Relaxed structures from a DFT study of RuCl adsorbed on Al-terminated RuAl(100)

They can include metastable forms and reference structures, such as a clean host or a free molecule. Learned potentials proposed many of the starting structures, and made any amorphous part.

A slab (Al48ClRu37), relaxed in rev-vdW-DF2 with the first 48 atoms held:
86
Lattice="10.7907 0 0 -4.1503 9.9606 0 0 0 25" pbc="T T F"
Al 0 0 6
Al 4.15 0.83 6
Al 8.3 1.66 6
Al 1.66 2.49 6
Al 5.81 3.32 6
Al -0.83 4.15 6
Al 3.32 4.98 6
Al 7.471 5.81 6
Al 0.83 6.64 6
Al 4.98 7.471 6
Al -1.66 8.3 6
Al 2.49 9.131 6
Ru 2.075 0.415 7.496
Ru 6.225 1.245 7.496
Ru -0.415 2.075 7.496
Ru 3.735 2.905 7.496
Ru 7.886 3.735 7.496
Ru 1.245 4.565 7.496
Ru 5.395 5.395 7.496
Ru -1.245 6.225 7.496
Ru 2.905 7.056 7.496
Ru 7.055 7.886 7.496
Ru 0.415 8.716 7.496
Ru 4.565 9.546 7.496
Al 0 0 8.993
Al 4.15 0.83 8.993
Al 8.3 1.66 8.993
Al 1.66 2.49 8.993
Al 5.81 3.32 8.993
Al -0.83 4.15 8.993
Al 3.32 4.98 8.993
Al 7.471 5.81 8.993
Al 0.83 6.64 8.993
Al 4.98 7.471 8.993
Al -1.66 8.3 8.993
Al 2.49 9.131 8.993
Ru 2.075 0.415 10.489
Ru 6.225 1.245 10.489
Ru -0.415 2.075 10.489
Ru 3.735 2.905 10.489
Ru 7.886 3.735 10.489
Ru 1.245 4.565 10.489
Ru 5.395 5.395 10.489
Ru -1.245 6.225 10.489
Ru 2.905 7.056 10.489
Ru 7.055 7.886 10.489
Ru 0.415 8.716 10.489
Ru 4.565 9.546 10.489
Al 4.149 0.852 11.986
Al 8.296 1.665 11.976
Al 1.665 2.485 11.976
Al 5.811 3.298 11.987
Al -0.837 4.153 11.976
Al 3.329 4.956 11.972
Al 7.491 5.818 11.986
Al 0.804 6.64 11.972
Al 5.006 7.471 11.972
Al -1.681 8.293 11.987
Al 2.481 9.155 11.972
Al -4.143 9.958 11.976
Ru 2.905 7.056 13.35
Ru 2.071 0.418 13.54
Ru -0.415 2.075 13.543
Ru 7.89 3.732 13.54
Ru 1.251 4.574 13.491
Ru 5.396 5.395 13.499
Ru 0.414 8.716 13.499
Ru 4.559 9.536 13.491
Ru 6.231 1.205 13.579
Ru 3.729 2.946 13.579
Ru -1.205 6.235 13.579
Ru 7.016 7.875 13.579
Al 4.147 0.83 14.803
Al 8.301 1.637 14.804
Al 1.659 2.514 14.804
Al 5.814 3.32 14.803
Al -0.808 4.159 14.804
Al 7.472 5.807 14.803
Al -1.661 8.304 14.803
Al 6.619 9.952 14.804
Al 3.297 5.101 14.936
Al 0.95 6.665 14.936
Al 4.86 7.446 14.936
Al 2.514 9.01 14.935
Ru 2.905 7.056 16.391
Cl 2.905 7.057 18.622
